Relaxed crystal structures

Hf3O4F4 (Cmmm), relaxed in HSE06:
{"group": "Cmmm", "cell": {"a": 6.547, "b": 10.969, "c": 4.166}, "sites": [["Hf", "2a", 0, 0, 0], ["Hf", "4i", 0, 0.3017, 0], ["O", "8p", 0.1928, 0.1455, 0], ["F", "2b", 0.5, 0, 0], ["F", "2d", 0, 0, 0.5], ["F", "4j", 0, 0.3094, 0.5]]}

Hf5O7F6 (Pmma), relaxed in HSE06:
{"group": "Pmma", "cell": {"a": 18.454, "b": 4.169, "c": 6.393}, "sites": [["Hf", "2e", 0.25, 0, 0.1948], ["Hf", "4i", 0.0631, 0, 0.2997], ["Hf", "4i", 0.1468, 0, 0.753], ["O", "2e", 0.25, 0, 0.8545], ["O", "4i", 0.0475, 0, 0.6253], ["O", "4i", 0.1397, 0, 0.0709], ["O", "4i", 0.1722, 0, 0.4403], ["F", "2a", 0, 0, 0], ["F", "2f", 0.25, 0.5, 0.1903], ["F", "4j", 0.0598, 0.5, 0.29], ["F", "4j", 0.144, 0.5, 0.7571]]}

Hf2O(PO4)2 (Cmce), relaxed in HSE06:
{"group": "Cmce", "cell": {"a": 6.625, "b": 8.658, "c": 11.865}, "sites": [["Hf", "8f", 0, 0.2057, 0.0624], ["P", "8f", 0, 0.3933, 0.8531], ["O", "4a", 0, 0, 0], ["O", "16g", 0.1756, 0.3093, 0.9155], ["O", "8f", 0, 0.4363, 0.1233], ["O", "8f", 0, 0.1391, 0.2286]]}

Hf7O10F8 (P2/m), relaxed in HSE06:
{"group": "P2/m", "cell": {"a": 6.37, "b": 4.169, "c": 13.342, "beta": 104.45}, "sites": [["Hf", "1a", 0, 0, 0], ["Hf", "2m", 0.617, 0, 0.1404], ["Hf", "2m", 0.1373, 0, 0.2901], ["Hf", "2m", 0.6542, 0, 0.4097], ["O", "2m", 0.3307, 0, 0.0314], ["O", "2m", 0.9534, 0, 0.1426], ["O", "2m", 0.8263, 0, 0.3013], ["O", "2m", 0.3388, 0, 0.4317], ["O", "2m", 0.4322, 0, 0.2526], ["F", "1c", 0, 0, 0.5], ["F", "1b", 0, 0.5, 0], ["F", "2n", 0.6287, 0.5, 0.1406], ["F", "2n", 0.1371, 0.5, 0.2924], ["F", "2n", 0.6646, 0.5, 0.4148]]}

Hf7O10F8 (P21/m), relaxed in HSE06:
{"group": "P2_1/m", "cell": {"a": 6.371, "b": 8.296, "c": 13.196, "beta": 104.39}, "sites": [["Hf", "2a", 0, 0, 0], ["Hf", "4f", 0.6198, 0.0015, 0.1386], ["Hf", "4f", 0.1376, 0.9997, 0.2906], ["Hf", "4f", 0.6537, 0.9986, 0.4086], ["O", "4f", 0.3294, 0.0102, 0.0283], ["O", "4f", 0.9557, 0.0365, 0.1429], ["O", "4f", 0.8257, 0.9748, 0.299], ["O", "4f", 0.3407, 0.9745, 0.432], ["O", "4f", 0.432, 0.0094, 0.2524], ["F", "2c", 0, 0, 0.5], ["F", "2e", 0.9834, 0.25, 0.9736], ["F", "2e", 0.6202, 0.25, 0.1435], ["F", "2e", 0.3752, 0.25, 0.8653], ["F", "2e", 0.1344, 0.25, 0.316], ["F", "2e", 0.8596, 0.25, 0.731], ["F", "2e", 0.6676, 0.25, 0.4048], ["F", "2e", 0.325, 0.25, 0.5735]]}

Hf7O10F8 (Pc), relaxed in HSE06:
{"group": "Pc", "cell": {"a": 23.996, "b": 5.056, "c": 5.397, "beta": 91.56}, "sites": [["Hf", "2a", 0.0646, 0.7059, 0.174], ["Hf", "2a", 0.1808, 0.791, 0.8642], ["Hf", "2a", 0.2767, 0.2909, 0.8645], ["Hf", "2a", 0.3929, 0.2063, 0.5545], ["Hf", "2a", 0.6003, 0.2907, 0.2581], ["Hf", "2a", 0.7152, 0.19, 0.9581], ["Hf", "2a", 0.8298, 0.2906, 0.2877], ["O", "2a", 0.1358, 0.9335, 0.1708], ["O", "2a", 0.1107, 0.4448, 0.3779], ["O", "2a", 0.2389, 0.0047, 0.0961], ["O", "2a", 0.2186, 0.4954, 0.1327], ["O", "2a", 0.3216, 0.567, 0.0575], ["O", "2a", 0.3469, 0.9445, 0.351], ["O", "2a", 0.6504, 0.5324, 0.4782], ["O", "2a", 0.6647, 0.9652, 0.7227], ["O", "2a", 0.7659, 0.0329, 0.2337], ["O", "2a", 0.7795, 0.5315, 0.4952], ["F", "2a", 0.0371, 0.0154, 0.3968], ["F", "2a", 0.0126, 0.5307, 0.4507], ["F", "2a", 0.445, 0.9666, 0.7758], ["F", "2a", 0.4201, 0.4835, -0.1677], ["F", "2a", 0.5702, 0.9716, 0.4661], ["F", "2a", 0.5497, 0.4632, 0.5387], ["F", "2a", 0.8607, 0.9713, 0.5013], ["F", "2a", 0.8801, 0.4632, 0.5811]]}

Hf7O10F8 (Pc), relaxed in HSE06:
{"group": "Pc", "cell": {"a": 23.517, "b": 5.162, "c": 5.307, "beta": 93.89}, "sites": [["Hf", "2a", 0.0755, 0.7068, 0.166], ["Hf", "2a", 0.1943, 0.7911, 0.8773], ["Hf", "2a", 0.2913, 0.2915, 0.8943], ["Hf", "2a", 0.4101, 0.7914, 0.1031], ["Hf", "2a", 0.5071, 0.2916, 0.1199], ["Hf", "2a", 0.626, 0.2061, 0.8307], ["Hf", "2a", 0.8578, 0.2212, 0.2175], ["O", "2a", 0.1208, 0.4308, 0.3654], ["O", "2a", 0.1488, 0.9217, 0.1875], ["O", "2a", 0.2317, 0.4935, 0.1473], ["O", "2a", 0.2528, 0.0069, 0.1236], ["O", "2a", 0.3358, 0.5778, 0.0832], ["O", "2a", 0.3646, 0.9236, 0.4132], ["O", "2a", 0.4474, 0.4945, 0.3737], ["O", "2a", 0.4686, 0.008, 0.35], ["O", "2a", 0.5513, 0.581, 0.3076], ["O", "2a", 0.5797, 0.931, 0.6315], ["F", "2a", 0.0215, 0.5295, 0.4327], ["F", "2a", 0.0469, 0.0095, 0.3905], ["F", "2a", 0.6522, 0.4915, 0.1034], ["F", "2a", 0.6788, 0.9693, 0.0635], ["F", "2a", 0.7889, 0.397, 0.2467], ["F", "2a", 0.9067, 0.942, 0.0272], ["F", "2a", 0.8885, 0.5298, 0.4512], ["F", "2a", 0.8156, 0.9184, 0.3785]]}
